Relaxed structures from a DFT study of gaseous PtMe2; name: dimethylplatinum

They can include metastable forms and fragments. An ion may have rearranged or come apart. Learned potentials proposed many of the starting structures.

The cation of PtMe2 (2 C, 6 H and 1 Pt atoms, charge +1, doublet), relaxed in ωB97X-D3(BJ):
9
pbc="F F F"
Pt 0.786 -0.405 0.859
C -1.077 0.274 1.09
H -1.114 1.304 0.735
H -1.25 0.217 2.171
H -1.754 -0.381 0.542
C 1.055 -0.263 -1.114
H 0.319 -0.898 -1.608
H 0.961 0.785 -1.401
H 2.075 -0.632 -1.273

The anion of PtMe2 (2 C, 6 H and 1 Pt atoms, charge -1, doublet), relaxed in ωB97X-D3(BJ):
9
pbc="F F F"
Pt 0.353 -0.198 0.39
C -1.378 0.329 1.396
H -1.626 1.394 1.29
H -1.207 0.133 2.469
H -2.247 -0.266 1.086
C 1.363 -0.321 -1.412
H 0.865 -0.982 -2.135
H 1.517 0.659 -1.881
H 2.359 -0.749 -1.201
